Relaxed structures from a DFT study of these cases:
- the reaction Hf* + F* + Sn(acac)2(g) → Hf(acac)* + SnF(acac)(g) at a top Hf atom (originally bonded to 5 F and 1 O) on amorphous HfO2 with 6.7 F per nm²
- the reaction Hf* + 4 F* + Sn(acac)2(g) → Hf vacancy + HfF3(acac)(g) + SnF(acac)(g) at a top Hf atom (originally bonded to 5 F and 1 O) on amorphous HfO2 with 6.7 F per nm²
- a top Hf atom (originally bonded to 5 F and 1 O) carrying 1 acac (the surface has 1 F fewer) on amorphous HfO2 with 6.7 F per nm²
- the reaction Hf* + F* + Hacac(g) → Hf(acac)* + HF(g) at a top Hf atom (originally bonded to 5 F and 1 O) on amorphous HfO2 with 6.7 F per nm²
- the reaction Hf* + 4 F* + Hacac(g) → Hf vacancy + HfF3(acac)(g) + HF(g) at a top Hf atom (originally bonded to 5 F and 1 O) on amorphous HfO2 with 6.7 F per nm²
- the reaction Hf* + 4 F* → Hf vacancy + HfF4(g) at a top Hf atom (originally bonded to 5 F and 1 O) on amorphous HfO2 with 6.7 F per nm²
- the reaction Hf(acac)* + 3 F* → Hf vacancy + HfF3(acac)(g) at a top Hf atom (originally bonded to 5 F and 1 O) on amorphous HfO2 with 6.7 F per nm²

They can include metastable forms and reference structures, such as a clean host or a free molecule. Learned potentials proposed many of the starting structures, and made any amorphous part.

A slab (C5F7H13Hf28O57), relaxed in r2SCAN+rVV10 with the first 49 atoms held:
110
Lattice="11.0452 0 0 -0.3012 10.8186 0 0 0 32.5" pbc="T T F"
H 3.936 6.808 6
O 4.147 7.473 6.655
H 0.503 1.544 7.021
H 2.618 3.776 7.005
O 1.034 0.885 7.479
O 1.971 3.436 7.627
H 6.892 8.544 7.691
O 1.544 9.102 7.869
O 9.528 8.735 8.066
Hf 3.057 7.979 8.209
H 4.377 10.627 8.22
O 2.018 6.307 8.3
O 4.565 9.685 8.312
O 6.901 8.257 8.61
Hf -0.088 9.996 8.559
O 10.165 4.413 8.75
Hf 2.333 1.742 8.914
O 4.261 1.958 8.916
Hf 1.026 4.792 8.981
H 6.879 6.044 8.958
O 9.872 0.572 9.287
O 6.962 5.309 9.578
O 7.571 2.533 9.751
Hf 8.725 8.243 9.782
O 1.72 0.124 9.932
Hf 5.617 9.168 10.042
O 1.548 3.061 10.13
Hf 8.717 4.309 10.109
O 3.958 7.954 10.117
Hf 5.618 2.347 10.356
O 9.403 6.454 10.389
O 10.53 9.066 10.431
O 5.564 0.263 10.567
Hf 8.797 1.012 10.78
O 7.66 9.826 10.836
O 0.983 5.385 10.872
O 5.046 4.194 10.951
O 6.887 7.56 10.973
O 9.74 2.813 11.216
Hf 6.206 5.764 11.69
O 1.466 8.172 11.661
Hf 0.733 10.249 11.7
Hf -0.152 6.857 11.828
Hf 0.517 3.438 11.92
O 7.726 4.499 11.956
O 4.279 2.079 12.061
O 6.846 1.814 12.203
Hf 3.387 7.977 12.179
O 5.192 9.052 12.168
O 9.944 0.186 12.269
O 0.974 1.498 12.355
O 4.176 6.144 12.358
Hf 5.151 0.318 12.648
O 10.302 5.041 12.61
O 2.769 10.197 12.583
Hf 7.388 8.707 12.747
Hf 4.038 3.966 12.81
O 9.403 8.118 12.823
O 2.052 4.104 13.199
O 6.859 6.837 13.38
O 6.693 10.462 13.52
Hf 7.389 3.177 13.609
O 5.781 4.395 13.639
O 0.408 9.894 13.732
O 0.398 6.855 13.939
Hf 10.733 1.059 14.001
O 2.98 8.099 14.231
O 8.796 1.769 14.341
O -0.042 3.142 14.258
O 4.437 0.137 14.555
O 3.807 2.762 14.558
Hf 10.302 5.135 14.596
O 8.323 4.729 14.727
Hf 10.122 8.601 14.778
Hf 2.219 10.106 14.759
O 7.847 8.664 14.922
O 1.537 1.175 15.027
O 6.411 1.924 15.019
Hf 1.917 3.307 15.136
Hf 7.787 0.219 15.19
Hf 7.46 6.576 15.235
O 3.344 5.217 15.426
Hf 1.934 6.843 15.395
O 9.512 10.508 15.365
O 9.465 6.813 15.627
F 5.467 7.067 15.751
Hf 4.627 1.623 15.919
O 0.853 5.018 15.852
O 0.956 8.612 15.861
F 3.373 0.006 16.659
F 6.47 0.149 16.758
F 6.764 5.399 16.806
F 2.831 2.589 16.863
F 5.163 3.488 16.935
Hf 4.624 5.503 16.913
F 3.085 7.083 17.092
O 3.493 4.856 18.515
O 5.305 6.816 18.475
H 5.079 9.316 19.38
H 1.053 4.761 19.54
C 4.702 7.25 19.506
C 3.051 5.44 19.57
C 3.588 6.616 20.077
C 5.248 8.509 20.098
C 1.899 4.758 20.232
H 6.328 8.415 20.221
H 2.154 3.712 20.409
H 3.149 7.043 20.967
H 4.782 8.765 21.047
H 1.61 5.238 21.164

A slab (C5F7H13Hf28O57), relaxed in r2SCAN+rVV10 with the first 49 atoms held:
110
Lattice="11.0452 0 0 -0.3012 10.8186 0 0 0 32.5" pbc="T T F"
H 3.936 6.808 6
O 4.147 7.473 6.655
H 0.503 1.544 7.021
H 2.618 3.776 7.005
O 1.034 0.885 7.479
O 1.971 3.436 7.627
H 6.892 8.544 7.691
O 1.544 9.102 7.869
O 9.528 8.735 8.066
Hf 3.057 7.979 8.209
H 4.377 10.627 8.22
O 2.018 6.307 8.3
O 4.565 9.685 8.312
O 6.901 8.257 8.61
Hf -0.088 9.996 8.559
O 10.165 4.413 8.75
Hf 2.333 1.742 8.914
O 4.261 1.958 8.916
Hf 1.026 4.792 8.981
H 6.879 6.044 8.958
O 9.872 0.572 9.287
O 6.962 5.309 9.578
O 7.571 2.533 9.751
Hf 8.725 8.243 9.782
O 1.72 0.124 9.932
Hf 5.617 9.168 10.042
O 1.548 3.061 10.13
Hf 8.717 4.309 10.109
O 3.958 7.954 10.117
Hf 5.618 2.347 10.356
O 9.403 6.454 10.389
O 10.53 9.066 10.431
O 5.564 0.263 10.567
Hf 8.797 1.012 10.78
O 7.66 9.826 10.836
O 0.983 5.385 10.872
O 5.046 4.194 10.951
O 6.887 7.56 10.973
O 9.74 2.813 11.216
Hf 6.206 5.764 11.69
O 1.466 8.172 11.661
Hf 0.733 10.249 11.7
Hf -0.152 6.857 11.828
Hf 0.517 3.438 11.92
O 7.726 4.499 11.956
O 4.279 2.079 12.061
O 6.846 1.814 12.203
Hf 3.387 7.977 12.179
O 5.192 9.052 12.168
O 9.971 0.195 12.253
O 1.011 1.503 12.368
O 4.184 6.152 12.356
O 10.299 5.041 12.613
O 2.792 10.208 12.597
Hf 5.138 0.319 12.702
Hf 7.375 8.72 12.745
Hf 4.023 3.976 12.798
O 9.407 8.12 12.801
O 2.036 4.159 13.186
O 6.871 6.843 13.377
Hf 7.404 3.174 13.611
O 5.782 4.37 13.629
O 6.631 10.437 13.573
O 0.412 9.885 13.684
O 0.396 6.871 13.935
Hf 10.767 1.072 13.998
O 2.984 8.099 14.208
O 8.842 1.778 14.299
O -0.021 3.146 14.26
O 3.768 2.833 14.534
Hf 10.301 5.139 14.596
O 4.342 0.195 14.721
O 8.317 4.74 14.738
Hf 2.196 10.086 14.66
Hf 10.137 8.59 14.752
O 7.91 8.683 14.892
O 1.569 1.14 15.08
O 6.494 1.891 15.121
Hf 1.916 3.334 15.137
Hf 7.904 0.189 15.208
Hf 7.485 6.607 15.237
O 9.605 10.509 15.334
Hf 1.936 6.849 15.395
O 3.358 5.315 15.461
O 9.489 6.819 15.628
F 5.486 7.149 15.674
O 0.854 5.045 15.843
O 0.992 8.669 15.826
Hf 4.704 1.822 15.977
F 2.8 2.735 16.872
F 5.186 3.685 16.892
F 6.792 5.555 16.867
Hf 4.639 5.687 16.944
F 7.245 0.001 17.01
F 3.056 7.202 17.088
F 4.396 0.633 17.477
O 5.332 7.141 18.352
O 3.657 5.081 18.634
H 4.896 9.708 19.051
C 4.751 7.633 19.371
C 3.253 5.712 19.687
C 5.214 8.98 19.806
H 6.305 9.009 19.818
H 1.345 4.82 19.868
C 3.724 6.961 20.059
C 2.227 4.987 20.491
H 2.612 4 20.756
H 4.813 9.27 20.775
H 3.309 7.423 20.943
H 1.944 5.53 21.389

A slab (C5F7H13Hf28O57), relaxed in r2SCAN+rVV10 with the first 49 atoms held:
110
Lattice="11.0452 0 0 -0.3012 10.8186 0 0 0 32.5" pbc="T T F"
H 3.936 6.808 6
O 4.147 7.473 6.655
H 0.503 1.544 7.021
H 2.618 3.776 7.005
O 1.034 0.885 7.479
O 1.971 3.436 7.627
H 6.892 8.544 7.691
O 1.544 9.102 7.869
O 9.528 8.735 8.066
Hf 3.057 7.979 8.209
H 4.377 10.627 8.22
O 2.018 6.307 8.3
O 4.565 9.685 8.312
O 6.901 8.257 8.61
Hf -0.088 9.996 8.559
O 10.165 4.413 8.75
Hf 2.333 1.742 8.914
O 4.261 1.958 8.916
Hf 1.026 4.792 8.981
H 6.879 6.044 8.958
O 9.872 0.572 9.287
O 6.962 5.309 9.578
O 7.571 2.533 9.751
Hf 8.725 8.243 9.782
O 1.72 0.124 9.932
Hf 5.617 9.168 10.042
O 1.548 3.061 10.13
Hf 8.717 4.309 10.109
O 3.958 7.954 10.117
Hf 5.618 2.347 10.356
O 9.403 6.454 10.389
O 10.53 9.066 10.431
O 5.564 0.263 10.567
Hf 8.797 1.012 10.78
O 7.66 9.826 10.836
O 0.983 5.385 10.872
O 5.046 4.194 10.951
O 6.887 7.56 10.973
O 9.74 2.813 11.216
Hf 6.206 5.764 11.69
O 1.466 8.172 11.661
Hf 0.733 10.249 11.7
Hf -0.152 6.857 11.828
Hf 0.517 3.438 11.92
O 7.726 4.499 11.956
O 4.279 2.079 12.061
O 6.846 1.814 12.203
Hf 3.387 7.977 12.179
O 5.192 9.052 12.168
O 9.945 0.189 12.268
O 0.977 1.501 12.356
O 4.173 6.145 12.358
O 10.3 5.045 12.609
O 2.767 10.194 12.582
Hf 5.161 0.321 12.65
Hf 7.386 8.704 12.746
Hf 4.033 3.964 12.801
O 9.406 8.12 12.818
O 2.05 4.123 13.214
O 6.868 6.832 13.374
O 6.694 10.459 13.518
Hf 7.383 3.178 13.612
O 5.773 4.393 13.628
O 0.406 9.901 13.728
O 0.399 6.856 13.946
Hf 10.729 1.061 14
O -0.049 3.142 14.248
O 2.981 8.1 14.243
O 8.794 1.769 14.341
O 4.429 0.155 14.549
O 3.797 2.788 14.565
Hf 10.29 5.135 14.594
O 8.313 4.728 14.729
Hf 2.222 10.109 14.746
Hf 10.114 8.601 14.769
O 7.847 8.665 14.918
O 1.531 1.185 15.033
O 6.405 1.911 15.009
Hf 1.904 3.304 15.145
Hf 7.787 0.217 15.189
Hf 7.444 6.575 15.241
Hf 1.926 6.831 15.399
O 9.513 10.508 15.367
O 3.347 5.278 15.526
O 9.462 6.816 15.628
F 5.463 7.055 15.707
O 0.839 5.012 15.844
O 0.956 8.628 15.85
Hf 4.622 1.643 15.921
F 3.367 0.003 16.654
F 6.494 0.134 16.767
F 6.78 5.401 16.823
F 2.836 2.612 16.872
F 5.201 3.474 16.89
Hf 4.644 5.507 17.011
O 2.909 7.038 17.322
H 0.799 8.641 18.085
O 5.473 7.064 18.292
C 2.631 7.653 18.451
F 3.843 4.905 18.641
H 0.636 6.956 18.56
C 1.194 7.876 18.757
C 4.993 7.893 19.112
H 6.316 9.519 19.235
C 3.611 8.096 19.306
H 1.055 8.178 19.792
C 5.975 8.71 19.889
H 6.843 8.106 20.15
H 3.299 8.683 20.157
H 5.533 9.155 20.778

A slab (C5F7H13Hf28O57), relaxed in r2SCAN+rVV10 with the first 49 atoms held:
110
Lattice="11.0452 0 0 -0.3012 10.8186 0 0 0 32.5" pbc="T T F"
H 3.936 6.808 6
O 4.147 7.473 6.655
H 0.503 1.544 7.021
H 2.618 3.776 7.005
O 1.034 0.885 7.479
O 1.971 3.436 7.627
H 6.892 8.544 7.691
O 1.544 9.102 7.869
O 9.528 8.735 8.066
Hf 3.057 7.979 8.209
H 4.377 10.627 8.22
O 2.018 6.307 8.3
O 4.565 9.685 8.312
O 6.901 8.257 8.61
Hf -0.088 9.996 8.559
O 10.165 4.413 8.75
Hf 2.333 1.742 8.914
O 4.261 1.958 8.916
Hf 1.026 4.792 8.981
H 6.879 6.044 8.958
O 9.872 0.572 9.287
O 6.962 5.309 9.578
O 7.571 2.533 9.751
Hf 8.725 8.243 9.782
O 1.72 0.124 9.932
Hf 5.617 9.168 10.042
O 1.548 3.061 10.13
Hf 8.717 4.309 10.109
O 3.958 7.954 10.117
Hf 5.618 2.347 10.356
O 9.403 6.454 10.389
O 10.53 9.066 10.431
O 5.564 0.263 10.567
Hf 8.797 1.012 10.78
O 7.66 9.826 10.836
O 0.983 5.385 10.872
O 5.046 4.194 10.951
O 6.887 7.56 10.973
O 9.74 2.813 11.216
Hf 6.206 5.764 11.69
O 1.466 8.172 11.661
Hf 0.733 10.249 11.7
Hf -0.152 6.857 11.828
Hf 0.517 3.438 11.92
O 7.726 4.499 11.956
O 4.279 2.079 12.061
O 6.846 1.814 12.203
Hf 3.387 7.977 12.179
O 5.192 9.052 12.168
O 9.945 0.189 12.268
O 0.977 1.501 12.356
O 4.173 6.145 12.359
O 10.3 5.045 12.609
O 2.767 10.194 12.581
Hf 5.161 0.321 12.65
Hf 7.387 8.704 12.746
Hf 4.033 3.965 12.801
O 9.406 8.121 12.818
O 2.049 4.123 13.213
O 6.868 6.832 13.374
O 6.695 10.46 13.516
Hf 7.382 3.176 13.614
O 5.773 4.392 13.628
O 0.407 9.9 13.728
O 0.398 6.857 13.946
Hf 10.73 1.061 14
O -0.049 3.143 14.248
O 2.98 8.1 14.242
O 8.794 1.768 14.344
O 4.429 0.154 14.549
O 3.797 2.788 14.564
Hf 10.288 5.135 14.594
O 8.311 4.728 14.729
Hf 2.222 10.109 14.746
Hf 10.116 8.601 14.769
O 7.846 8.667 14.918
O 1.532 1.185 15.032
O 6.404 1.91 15.009
Hf 1.905 3.307 15.145
Hf 7.789 0.213 15.189
Hf 7.444 6.576 15.241
Hf 1.925 6.831 15.399
O 9.515 10.506 15.366
O 3.344 5.273 15.524
O 9.461 6.817 15.627
F 5.459 7.051 15.7
O 0.837 5.013 15.844
Hf 4.62 1.644 15.921
O 0.955 8.627 15.85
F 3.368 0.003 16.654
F 6.499 0.131 16.768
F 6.779 5.403 16.823
F 2.836 2.611 16.871
F 5.201 3.475 16.887
Hf 4.642 5.508 17.009
O 2.91 7.035 17.32
H 0.79 8.626 18.092
O 5.472 7.072 18.283
C 2.63 7.649 18.45
F 3.848 4.907 18.643
H 0.64 6.938 18.563
C 1.192 7.861 18.76
C 4.993 7.903 19.101
H 6.28 9.558 19.215
C 3.61 8.098 19.301
H 1.054 8.16 19.796
C 5.972 8.733 19.867
H 6.859 8.147 20.105
H 3.297 8.685 20.152
H 5.538 9.158 20.77
